Relaxed structures from a DFT study of these cases:
- tricarbonyl(trimethylenemethane)ruthenium adsorbed on a full inhibitor layer of bis(dimethylamino)dimethylsilane (bound by SiMe2(NMe2)2 + H* → SiC4H12N* + C2H7N; 1.9 per nm²) on a disordered RuO2 layer on Ru(0001), with 3.8 OH per nm² (a model of ruthenium's native oxide)
- the reaction O-H* + Ru(tmm)(CO)3 → O-Ru(CO)3(tmm·H)* (Ru(tmm)(CO)3 = tricarbonyl(trimethylenemethane)ruthenium) at a full inhibitor layer of bis(dimethylamino)dimethylsilane (bound by SiMe2(NMe2)2 + H* → SiC4H12N* + C2H7N; 1.9 per nm²) on a disordered RuO2 layer on Ru(0001), with 3.8 OH per nm² (a model of ruthenium's native oxide)
- the reaction [C4H12NSi]* + Ru(tmm)(CO)3 → [C4H12NSi]Ru(tmm)(CO)2* + CO (Ru(tmm)(CO)3 = tricarbonyl(trimethylenemethane)ruthenium) at a full inhibitor layer of bis(dimethylamino)dimethylsilane (bound by SiMe2(NMe2)2 + H* → SiC4H12N* + C2H7N; 1.9 per nm²) on a disordered RuO2 layer on Ru(0001), with 3.8 OH per nm² (a model of ruthenium's native oxide)
- the reaction Ru(tmm)(CO)3 → Ru(tmm)(CO)2* + CO (Ru(tmm)(CO)3 = tricarbonyl(trimethylenemethane)ruthenium) at a full inhibitor layer of bis(dimethylamino)dimethylsilane (bound by SiMe2(NMe2)2 + H* → SiC4H12N* + C2H7N; 1.9 per nm²) on a disordered RuO2 layer on Ru(0001), with 3.8 OH per nm² (a model of ruthenium's native oxide)
- tricarbonyl(trimethylenemethane)ruthenium adsorbed on a full inhibitor layer of bis(dimethylamino)dimethylsilane (bound by SiMe2(NMe2)2 + H* → SiC4H12N* + C2H7N; 1.9 per nm²), less one molecule per cell, on a disordered RuO2 layer on Ru(0001), with 3.8 OH per nm² (a model of ruthenium's native oxide)
- the reaction O-H* + Ru(tmm)(CO)3 → O-Ru(CO)3(tmm·H)* (Ru(tmm)(CO)3 = tricarbonyl(trimethylenemethane)ruthenium) at a full inhibitor layer of bis(dimethylamino)dimethylsilane (bound by SiMe2(NMe2)2 + H* → SiC4H12N* + C2H7N; 1.9 per nm²), less one molecule per cell, on a disordered RuO2 layer on Ru(0001), with 3.8 OH per nm² (a model of ruthenium's native oxide)
- the reaction Ru(tmm)(CO)3 → Ru(tmm)(CO)2* + CO (Ru(tmm)(CO)3 = tricarbonyl(trimethylenemethane)ruthenium) at a full inhibitor layer of bis(dimethylamino)dimethylsilane (bound by SiMe2(NMe2)2 + H* → SiC4H12N* + C2H7N; 1.9 per nm²), less one molecule per cell, on a disordered RuO2 layer on Ru(0001), with 3.8 OH per nm² (a model of ruthenium's native oxide)
- the reaction [C4H12NSi]* + Ru(tmm)(CO)3 → [C4H12NSi]Ru(tmm)(CO)2* + CO (Ru(tmm)(CO)3 = tricarbonyl(trimethylenemethane)ruthenium) at a full inhibitor layer of bis(dimethylamino)dimethylsilane (bound by SiMe2(NMe2)2 + H* → SiC4H12N* + C2H7N; 1.9 per nm²), less one molecule per cell, on a disordered RuO2 layer on Ru(0001), with 3.8 OH per nm² (a model of ruthenium's native oxide)

They can include metastable forms and reference structures, such as a clean host or a free molecule. Learned potentials proposed many of the starting structures, and made any amorphous part.

A slab (C15H34N2O38Ru92Si2, net moment 2.5 μB), relaxed in r2SCAN+rVV10 with the first 25 atoms held:
183
Lattice="13.485 0 0 -6.7425 11.6784 0 0 0 27.5" pbc="T T F"
Ru 1.348 0.779 6
Ru 4.045 0.779 6
Ru 6.742 0.779 6
Ru 9.439 0.779 6
Ru 12.136 0.779 6
Ru 0 3.114 6
Ru 2.697 3.114 6
Ru 5.394 3.114 6
Ru 8.091 3.114 6
Ru 10.788 3.114 6
Ru -1.349 5.45 6
Ru 1.348 5.45 6
Ru 4.045 5.45 6
Ru 6.742 5.45 6
Ru 9.439 5.45 6
Ru -2.697 7.786 6
Ru 0 7.786 6
Ru 2.697 7.786 6
Ru 5.394 7.786 6
Ru 8.091 7.786 6
Ru -4.046 10.121 6
Ru -1.349 10.121 6
Ru 1.348 10.121 6
Ru 4.045 10.121 6
Ru 6.742 10.121 6
Ru 5.385 1.557 8.029
Ru -1.35 3.902 8.049
Ru 1.335 3.897 8.022
Ru 4.029 3.903 8.039
Ru 9.43 3.886 8.014
Ru -2.683 6.223 8.036
Ru -0.029 6.24 8.035
Ru 2.728 6.241 8.048
Ru -4.042 8.547 8.041
Ru -1.35 8.571 8.044
Ru 1.36 8.571 8.041
Ru 6.745 8.557 8.021
Ru -5.377 10.922 8.031
Ru -2.704 10.895 8.04
Ru 0.013 1.542 8.085
Ru 10.797 1.542 8.052
Ru 2.667 1.563 8.072
Ru 8.095 1.551 8.064
Ru 6.742 3.888 8.051
Ru 5.409 6.213 8.077
Ru 8.077 6.236 8.062
Ru 4.076 8.592 8.07
Ru -0.001 10.89 8.059
Ru 2.707 10.869 8.083
Ru 5.392 10.92 8.06
Ru 1.343 5.531 10.012
Ru 6.822 10.259 10.048
Ru 6.683 0.757 10.105
Ru 4.034 0.888 10.116
Ru 5.422 3.077 10.096
Ru 10.71 3.065 10.052
Ru -0.042 3.203 10.088
Ru 2.58 3.173 10.129
Ru 6.769 5.366 10.147
Ru 9.436 5.427 10.061
Ru -2.694 7.747 10.091
Ru 5.436 7.714 10.148
Ru -0.019 7.8 10.095
Ru 2.783 7.803 10.106
Ru 8.163 7.782 10.129
Ru -3.993 10.074 10.104
Ru 9.455 0.835 10.152
Ru 12.179 0.841 10.197
Ru 8.104 3.05 10.152
Ru -1.321 5.427 10.201
Ru 4.096 5.463 10.162
Ru 1.25 10.035 10.154
Ru -1.301 10.129 10.156
Ru 1.321 0.833 10.286
Ru 4.25 10.077 10.277
O 2.601 10.79 11.388
O 9.463 2.36 11.604
O -0.623 4.272 11.841
O -2.75 9.899 11.8
O 1.177 6.163 11.941
O 6.551 0.686 12.043
O 3.993 1.353 11.996
O 9.485 5.101 11.993
O 2.221 3.518 12.098
O 5.677 7.451 12.06
O 8.441 7.666 12.138
O 3.003 8.041 12.092
O 12.056 1.252 12.158
Ru 6.832 8.968 12.241
O 5.111 10.045 12.207
O 1.335 1.098 12.313
Ru 4.103 3.32 12.323
O 6.818 4.867 12.296
Ru 6.565 11.449 12.338
O 4.134 5.342 12.383
Ru -3.903 11.539 12.352
Ru 6.685 2.6 12.453
Ru -0.276 7.563 12.635
Ru -3.015 8.056 12.621
Ru 1.69 9.434 12.681
Ru -2.162 5.491 12.752
Ru -0.828 10.494 12.773
O -5.392 10.3 12.912
Ru 0.915 4.674 13.149
Ru 2.627 6.471 13.243
Ru 8.219 5.897 13.269
Ru 9.118 2.915 13.542
Ru 5.75 6.057 13.499
O -1.442 8.746 13.549
O 10.934 3.738 13.567
O 5.254 2.905 13.654
O -0.532 5.921 13.748
O -3.413 6.577 13.835
O 1.273 7.881 13.824
O 0.743 10.647 13.774
O -2.45 11.235 13.882
H 7.706 0.87 14.016
Ru 11.906 2.052 14
O 10.134 1.476 14.219
O 7.543 1.831 14.152
O 12.736 0.184 14.35
O 0.22 3.144 14.339
O 7.118 7.111 14.335
O 4.213 7.012 14.439
O 8.362 4.355 14.468
O 2.226 5.072 14.503
H 5.252 11.261 14.511
O 3.489 9.945 14.787
O 5.646 4.917 15.031
H 6.432 4.346 15.09
H 4.121 6.569 15.298
H -5.025 11.245 15.479
H 3.795 1.987 15.628
H -4.426 9.605 15.601
Si -2.546 11.245 15.556
H 5.488 1.658 15.863
H 10.624 4.212 15.92
H -0.747 8.24 15.943
C 3.651 9.55 15.855
Si 0.014 3.423 15.959
C -4.259 10.626 15.957
C 4.488 1.308 16.126
N 11.912 2.526 16.092
H -1.125 5.64 16.079
H -2.494 8.448 16.077
H 0.728 10.14 16.222
H 0.614 5.759 16.294
N -1.374 10.224 16.287
H 6.019 7.457 16.358
H 9.846 2.716 16.461
C 10.747 3.326 16.536
C -0.262 5.155 16.53
C -1.537 8.794 16.466
H 6.805 0.058 16.585
H 12.81 0.685 16.637
H 1.542 1.585 16.641
H 11.038 0.704 16.66
H 6.595 9.804 16.78
C -0.076 10.669 16.752
C 11.936 1.281 16.885
H 2.228 3.189 16.899
C 1.313 2.597 16.976
H -4.428 10.638 17.038
H 4.352 1.405 17.206
C 5.541 7.426 17.331
H -1.48 8.532 17.533
H 10.883 3.622 17.581
H -0.383 5.154 17.618
H 5.232 6.447 17.678
Ru 3.987 9.045 17.665
C 6.12 9.726 17.752
H 0.038 10.47 17.827
C 2.467 7.915 17.945
H 11.939 1.518 17.954
H 1.026 2.561 18.03
O 1.571 7.245 18.185
C 5.876 8.424 18.293
H 6.292 10.548 18.437
C 3.185 10.593 18.436
O 2.731 11.524 18.925
C 5.106 8.407 19.498
H 4.787 7.452 19.897
H 5.246 9.202 20.219

A slab (C15H34N2O38Ru92Si2, net moment 2.5 μB), relaxed in r2SCAN+rVV10 with the first 25 atoms held:
183
Lattice="13.485 0 0 -6.7425 11.6784 0 0 0 27.5" pbc="T T F"
Ru 1.348 0.779 6
Ru 4.045 0.779 6
Ru 6.742 0.779 6
Ru 9.439 0.779 6
Ru 12.136 0.779 6
Ru 0 3.114 6
Ru 2.697 3.114 6
Ru 5.394 3.114 6
Ru 8.091 3.114 6
Ru 10.788 3.114 6
Ru -1.349 5.45 6
Ru 1.348 5.45 6
Ru 4.045 5.45 6
Ru 6.742 5.45 6
Ru 9.439 5.45 6
Ru -2.697 7.786 6
Ru 0 7.786 6
Ru 2.697 7.786 6
Ru 5.394 7.786 6
Ru 8.091 7.786 6
Ru -4.046 10.121 6
Ru -1.349 10.121 6
Ru 1.348 10.121 6
Ru 4.045 10.121 6
Ru 6.742 10.121 6
Ru 5.385 1.557 8.03
Ru -1.35 3.902 8.048
Ru 1.335 3.896 8.022
Ru 4.029 3.903 8.039
Ru 9.43 3.886 8.013
Ru -2.684 6.223 8.036
Ru -0.029 6.241 8.035
Ru 2.728 6.241 8.047
Ru -4.042 8.547 8.04
Ru -1.35 8.571 8.044
Ru 1.36 8.571 8.041
Ru 6.746 8.557 8.021
Ru -5.377 10.922 8.031
Ru -2.704 10.894 8.04
Ru 0.013 1.541 8.086
Ru 10.797 1.543 8.053
Ru 2.666 1.563 8.072
Ru 8.094 1.551 8.064
Ru 6.742 3.887 8.052
Ru 5.408 6.214 8.077
Ru 8.077 6.236 8.062
Ru 4.076 8.592 8.069
Ru -0.001 10.891 8.059
Ru 2.707 10.87 8.084
Ru 5.391 10.92 8.06
Ru 1.342 5.532 10.012
Ru 6.821 10.26 10.048
Ru 6.683 0.758 10.106
Ru 4.034 0.888 10.116
Ru 5.425 3.077 10.099
Ru 10.712 3.066 10.052
Ru -0.043 3.203 10.088
Ru 2.581 3.173 10.129
Ru 6.769 5.366 10.146
Ru 9.436 5.427 10.061
Ru -2.694 7.748 10.09
Ru 5.436 7.715 10.147
Ru -0.018 7.8 10.094
Ru 2.783 7.803 10.106
Ru 8.163 7.781 10.128
Ru -3.995 10.072 10.104
Ru 9.455 0.836 10.152
Ru 12.178 0.841 10.198
Ru 8.104 3.05 10.153
Ru -1.321 5.427 10.201
Ru 4.095 5.464 10.16
Ru 1.25 10.036 10.154
Ru -1.301 10.128 10.157
Ru 1.32 0.834 10.29
Ru 4.249 10.077 10.277
O 2.602 10.79 11.388
O 9.467 2.361 11.603
O -0.622 4.272 11.841
O -2.746 9.9 11.798
O 1.177 6.162 11.941
O 6.548 0.689 12.043
O 3.991 1.352 11.997
O 9.485 5.101 11.993
O 2.224 3.518 12.098
O 5.677 7.453 12.059
O 8.442 7.667 12.136
O 3.003 8.04 12.091
O 12.054 1.251 12.159
Ru 6.832 8.969 12.242
O 5.112 10.046 12.207
O 1.335 1.099 12.316
Ru 4.104 3.317 12.327
O 6.817 4.869 12.295
Ru 6.565 11.45 12.341
Ru 6.679 2.603 12.45
O 4.135 5.34 12.381
Ru -3.903 11.538 12.351
Ru -0.276 7.562 12.635
Ru -3.013 8.056 12.619
Ru 1.689 9.433 12.679
Ru -2.161 5.493 12.75
Ru -0.827 10.494 12.772
O -5.39 10.3 12.91
Ru 0.916 4.672 13.148
Ru 2.628 6.47 13.243
Ru 8.219 5.899 13.267
Ru 9.118 2.916 13.536
Ru 5.749 6.058 13.498
O -1.441 8.746 13.549
O 10.934 3.739 13.564
O 5.253 2.904 13.661
O -0.532 5.92 13.749
O -3.413 6.578 13.834
O 1.273 7.881 13.824
O 0.745 10.648 13.772
O -2.447 11.233 13.882
H 7.704 0.873 14.011
Ru 11.905 2.053 13.999
O 7.542 1.834 14.146
O 10.131 1.48 14.22
O 0.222 3.142 14.337
O 7.116 7.115 14.333
O 12.735 0.186 14.353
O 4.212 7.012 14.438
O 8.362 4.356 14.463
O 2.229 5.069 14.501
H 5.251 11.262 14.515
O 3.492 9.951 14.793
O 5.648 4.917 15.029
H 6.435 4.348 15.088
H 4.121 6.571 15.298
H -5.02 11.238 15.472
H 3.807 1.981 15.636
H -4.422 9.599 15.605
Si -2.542 11.238 15.555
H 5.5 1.645 15.867
H 10.643 4.232 15.912
H -0.751 8.225 15.941
C 3.655 9.556 15.86
Si 0.02 3.414 15.959
C -4.256 10.622 15.956
C 4.5 1.298 16.131
N 11.911 2.531 16.091
H -1.091 5.644 16.086
H -2.498 8.438 16.073
H 0.728 10.116 16.217
H 0.65 5.738 16.306
N -1.372 10.211 16.285
H 6.02 7.461 16.356
H 9.845 2.747 16.451
C 10.753 3.346 16.529
C -0.235 5.146 16.538
C -1.54 8.781 16.464
H 6.815 0.039 16.579
H 12.785 0.681 16.64
H 1.532 1.558 16.625
H 11.013 0.721 16.659
C -0.072 10.65 16.747
H 6.6 9.804 16.783
C 11.919 1.288 16.886
H 2.231 3.154 16.901
C 1.311 2.568 16.97
H -4.428 10.64 17.036
H 4.367 1.391 17.212
C 5.543 7.428 17.329
H -1.484 8.52 17.53
H 10.888 3.641 17.574
H -0.359 5.142 17.626
H 5.231 6.448 17.674
Ru 3.992 9.049 17.67
C 6.127 9.725 17.754
H 0.042 10.451 17.823
C 2.467 7.924 17.948
H 11.923 1.526 17.954
H 1.022 2.524 18.023
O 1.568 7.261 18.191
C 5.881 8.422 18.293
H 6.301 10.546 18.441
C 3.196 10.597 18.446
O 2.745 11.528 18.94
C 5.113 8.404 19.499
H 4.792 7.449 19.897
H 5.256 9.198 20.223

A slab (C15H34N2O38Ru92Si2, net moment 3.8 μB), relaxed in r2SCAN+rVV10 with the first 25 atoms held:
183
Lattice="13.485 0 0 -6.7425 11.6784 0 0 0 27.5" pbc="T T F"
Ru 1.348 0.779 6
Ru 4.045 0.779 6
Ru 6.742 0.779 6
Ru 9.439 0.779 6
Ru 12.136 0.779 6
Ru 0 3.114 6
Ru 2.697 3.114 6
Ru 5.394 3.114 6
Ru 8.091 3.114 6
Ru 10.788 3.114 6
Ru -1.349 5.45 6
Ru 1.348 5.45 6
Ru 4.045 5.45 6
Ru 6.742 5.45 6
Ru 9.439 5.45 6
Ru -2.697 7.786 6
Ru 0 7.786 6
Ru 2.697 7.786 6
Ru 5.394 7.786 6
Ru 8.091 7.786 6
Ru -4.046 10.121 6
Ru -1.349 10.121 6
Ru 1.348 10.121 6
Ru 4.045 10.121 6
Ru 6.742 10.121 6
Ru 10.798 1.544 8.044
Ru 5.386 1.566 8.038
Ru -1.35 3.908 8.04
Ru 1.337 3.897 8.034
Ru 4.032 3.893 8.044
Ru 9.426 3.878 8.012
Ru -2.681 6.222 8.036
Ru -0.03 6.237 8.042
Ru 8.082 6.241 8.048
Ru -4.042 8.552 8.042
Ru -1.354 8.564 8.041
Ru 1.354 8.567 8.042
Ru 6.744 8.557 8.02
Ru -5.378 10.92 8.033
Ru -2.707 10.904 8.041
Ru -0.002 10.884 8.043
Ru 0.014 1.542 8.079
Ru 2.678 1.567 8.081
Ru 8.088 1.558 8.071
Ru 6.745 3.883 8.052
Ru 2.722 6.233 8.055
Ru 5.396 6.219 8.07
Ru 4.071 8.593 8.074
Ru 2.702 10.867 8.083
Ru 5.387 10.92 8.058
Ru 10.721 3.071 10.038
Ru 1.328 5.53 10.037
Ru 6.808 10.247 10.041
Ru 6.674 0.733 10.117
Ru 9.474 0.815 10.147
Ru 5.481 3.065 10.127
Ru -0.057 3.195 10.078
Ru 6.767 5.421 10.113
Ru 9.422 5.416 10.05
Ru -2.703 7.736 10.089
Ru -0.033 7.796 10.1
Ru 2.766 7.795 10.112
Ru 8.147 7.79 10.123
Ru 1.247 10.022 10.141
Ru -3.983 10.081 10.105
Ru -1.31 10.102 10.122
Ru 12.181 0.838 10.187
Ru 4.038 0.892 10.159
Ru 8.072 3.038 10.204
Ru 2.546 3.147 10.166
Ru -1.333 5.425 10.234
Ru 4.084 5.464 10.171
Ru 5.414 7.716 10.154
Ru 1.343 0.821 10.254
Ru 4.233 10.097 10.28
O 2.563 10.742 11.422
O 9.517 2.38 11.564
O -0.702 4.217 11.839
O -2.775 9.816 11.829
O 6.617 0.272 12.018
O 9.394 5.095 11.975
O 1.148 6.099 11.984
O 12.088 1.273 12.142
O 4.075 1.394 12.058
O 2.135 3.466 12.108
O 6.762 5.256 12.11
O 5.553 7.581 12.106
O 2.937 7.979 12.1
O 8.4 7.688 12.157
Ru 6.824 9.021 12.241
O 5.112 10.108 12.194
O 1.394 1.071 12.284
Ru 4.034 3.424 12.257
Ru 6.586 11.479 12.339
Ru 6.777 2.112 12.369
O 4.076 5.414 12.356
Ru -3.842 11.54 12.37
Ru -3.058 7.97 12.637
Ru -0.335 7.465 12.658
Ru 1.632 9.331 12.676
Ru -2.247 5.403 12.761
Ru -0.858 10.267 12.815
O -5.367 10.323 12.898
O 5.586 3.183 13.227
Ru 0.831 4.588 13.165
Ru 8.139 5.946 13.249
Ru 2.6 6.409 13.352
Ru 8.968 2.759 13.484
Ru 5.661 6.211 13.451
O 10.767 3.649 13.567
O -1.519 8.584 13.65
O -0.614 5.814 13.765
O -3.473 6.489 13.856
O 1.202 7.791 13.864
O 0.691 10.45 13.868
O -2.442 11.175 13.869
Ru 11.794 2.005 14
O 10.064 1.309 14.093
H 4.209 9.379 14.109
H 7.693 0.723 14.304
O 7.437 1.669 14.286
O 8.156 4.292 14.26
O 12.818 0.249 14.365
O 0.068 3.096 14.376
O 7.114 7.079 14.416
O 2.166 4.971 14.524
O 4.134 6.916 14.493
H 5.484 11.236 14.693
H 2.598 9.313 14.889
H 3.524 10.797 14.934
H 6.547 4.326 14.973
C 3.616 9.704 14.963
O 5.733 4.89 15.069
H 3.388 2.053 15.236
H 5.135 2 15.405
H 6.208 9.1 15.504
H -5.031 11.073 15.466
Si -2.583 11.419 15.524
H -4.21 9.551 15.748
C 4.205 1.577 15.788
H 10.484 4.232 15.844
Si -0.164 3.318 16.009
H -0.324 8.827 16.014
C -4.195 10.615 16.003
N 11.686 2.484 16.081
H -1.253 5.547 16.173
H 9.608 2.777 16.343
H 0.497 5.65 16.293
H -2.07 8.737 16.251
C 4.195 9.277 16.277
H 0.806 11.034 16.289
C 5.865 5.567 16.367
C 5.589 9.002 16.39
N -1.272 10.685 16.352
C 10.536 3.341 16.462
H 6.561 0.784 16.645
H 1.13 1.314 16.607
C -0.371 5.061 16.587
Ru 4.468 7.045 16.635
C -1.168 9.255 16.574
H 12.449 0.593 16.685
H 10.676 0.731 16.662
H 4.107 1.854 16.84
C -0.093 11.39 16.812
C 11.609 1.25 16.894
C 1.03 2.327 16.998
H 2.005 2.808 16.958
O 6.687 5.091 17.09
H 2.234 9.099 17.108
H -4.38 10.707 17.076
C 3.22 5.739 17.184
C 3.295 9 17.308
H 6.11 9.187 17.323
H 10.628 3.63 17.513
H -1.011 9.046 17.641
O 2.531 5.006 17.736
H -0.433 5.072 17.679
H 0.058 11.219 17.886
H 11.611 1.505 17.957
H 0.732 2.276 18.049
C 5.073 7.1 18.371
H 3.584 9.049 18.35
O 5.475 7.129 19.444

A slab (C15H34N2O38Ru92Si2, net moment 0.6 μB), relaxed in r2SCAN+rVV10 with the first 25 atoms held:
183
Lattice="13.485 0 0 -6.7425 11.6784 0 0 0 27.5" pbc="T T F"
Ru 1.348 0.779 6
Ru 4.045 0.779 6
Ru 6.742 0.779 6
Ru 9.439 0.779 6
Ru 12.136 0.779 6
Ru 0 3.114 6
Ru 2.697 3.114 6
Ru 5.394 3.114 6
Ru 8.091 3.114 6
Ru 10.788 3.114 6
Ru -1.349 5.45 6
Ru 1.348 5.45 6
Ru 4.045 5.45 6
Ru 6.742 5.45 6
Ru 9.439 5.45 6
Ru -2.697 7.786 6
Ru 0 7.786 6
Ru 2.697 7.786 6
Ru 5.394 7.786 6
Ru 8.091 7.786 6
Ru -4.046 10.121 6
Ru -1.349 10.121 6
Ru 1.348 10.121 6
Ru 4.045 10.121 6
Ru 6.742 10.121 6
Ru 5.383 1.556 8.03
Ru -1.349 3.901 8.049
Ru 1.336 3.898 8.024
Ru 4.029 3.904 8.039
Ru 9.43 3.885 8.014
Ru -2.683 6.222 8.037
Ru -0.028 6.241 8.035
Ru 2.729 6.241 8.047
Ru -4.043 8.547 8.037
Ru -1.35 8.572 8.043
Ru 1.358 8.57 8.037
Ru 6.745 8.558 8.02
Ru -5.38 10.921 8.032
Ru -2.704 10.896 8.042
Ru 0.01 1.544 8.083
Ru 10.797 1.542 8.052
Ru 2.67 1.563 8.076
Ru 8.095 1.553 8.068
Ru 6.745 3.886 8.054
Ru 5.407 6.211 8.078
Ru 8.077 6.234 8.061
Ru 4.076 8.592 8.068
Ru -0.004 10.892 8.055
Ru 2.709 10.871 8.082
Ru 5.392 10.921 8.063
Ru 1.343 5.531 10.013
Ru 6.68 0.756 10.105
Ru 4.034 0.889 10.134
Ru 5.423 3.076 10.098
Ru 10.713 3.062 10.052
Ru -0.039 3.204 10.091
Ru 2.585 3.177 10.128
Ru 6.769 5.367 10.148
Ru 9.436 5.423 10.062
Ru -2.694 7.745 10.086
Ru 5.433 7.71 10.145
Ru -0.019 7.8 10.094
Ru 2.78 7.804 10.101
Ru 8.164 7.781 10.126
Ru 1.25 10.041 10.14
Ru -4.004 10.075 10.099
Ru 6.819 10.259 10.05
Ru 9.457 0.832 10.153
Ru 12.186 0.842 10.205
Ru 8.115 3.051 10.166
Ru -1.321 5.428 10.203
Ru 4.097 5.462 10.164
Ru -1.301 10.127 10.162
Ru 1.325 0.831 10.257
Ru 4.25 10.073 10.276
O 2.6 10.789 11.382
O 9.478 2.351 11.61
O -0.609 4.268 11.845
O -2.746 9.883 11.786
O 1.186 6.157 11.944
O 6.512 0.698 12.039
O 4.003 1.362 12.022
O 9.49 5.083 11.999
O 2.231 3.507 12.107
O 5.681 7.436 12.056
O 8.447 7.665 12.131
O 2.993 8.049 12.084
O 12.057 1.256 12.172
Ru 6.831 8.968 12.239
O 5.101 10.03 12.218
O 1.336 1.072 12.286
Ru 4.118 3.321 12.339
O 6.814 4.878 12.295
Ru 6.545 11.442 12.346
Ru -3.898 11.533 12.344
Ru 6.64 2.61 12.432
O 4.135 5.351 12.395
Ru -0.279 7.543 12.628
Ru -3.007 8.043 12.614
Ru 1.667 9.432 12.652
Ru -2.15 5.484 12.755
Ru -0.847 10.494 12.771
O -5.396 10.306 12.884
Ru 0.933 4.669 13.152
Ru 2.633 6.483 13.247
Ru 8.226 5.896 13.27
Ru 9.145 2.917 13.541
Ru 5.753 6.102 13.487
O -1.433 8.737 13.542
O 10.963 3.73 13.577
O 5.276 2.965 13.728
O -0.52 5.91 13.759
O -3.405 6.565 13.832
O 1.268 7.891 13.813
O 0.739 10.65 13.754
H 7.73 0.857 13.942
O -2.503 11.187 13.883
Ru 11.938 2.058 14.029
O 7.569 1.817 14.087
O 10.159 1.495 14.249
O 0.255 3.141 14.349
O 7.172 7.103 14.336
O 12.787 0.215 14.367
O 4.222 7.107 14.387
O 8.391 4.341 14.45
O 2.248 5.072 14.502
H 5.361 11.264 14.637
H 5.757 4.094 15.001
O 5.707 5.055 15.144
O 3.485 10.159 15.246
H 4.157 6.778 15.308
H -5.135 11.465 15.348
H -4.803 9.762 15.484
Si -2.691 11.086 15.55
H 4.04 1.84 15.757
H -1.625 7.789 15.804
H 10.726 4.234 15.948
C -4.493 10.741 15.855
H 5.67 1.245 15.956
Si 0.089 3.4 15.979
H 0.254 9.314 15.95
C 3.115 9.401 15.996
N 11.977 2.516 16.121
H -3.263 8.362 16.119
C 4.628 1.041 16.214
H -1.018 5.627 16.158
N -1.762 9.838 16.276
H 0.726 5.731 16.359
C -2.222 8.471 16.421
H 9.912 2.759 16.486
H -0.006 10.985 16.469
H 1.58 1.523 16.637
C 10.829 3.345 16.563
C -0.153 5.128 16.588
C -0.355 9.961 16.597
H 12.83 0.648 16.675
C 6.082 7.732 16.737
O 6.171 8.881 16.678
H 11.057 0.735 16.756
H 2.337 3.108 16.802
H 3.082 5.314 16.793
C 11.986 1.28 16.936
C 1.408 2.552 16.949
H -4.714 10.772 16.926
Ru 5.862 5.897 17.102
H 4.515 1.094 17.3
H 4.539 3.404 17.433
C 7.707 5.598 17.36
C 3.634 5.931 17.494
H -2.136 8.148 17.466
H 10.967 3.643 17.605
O 8.824 5.463 17.607
H -0.173 9.658 17.637
H -0.27 5.097 17.676
H 3.216 6.908 17.708
H 12.038 1.541 17.997
H 1.188 2.566 18.019
C 5.053 4.061 18.123
C 4.45 5.3 18.484
H 5.744 3.59 18.811
C 5.329 6.202 19.185
H 4.966 7.197 19.418
H 6.032 5.786 19.897
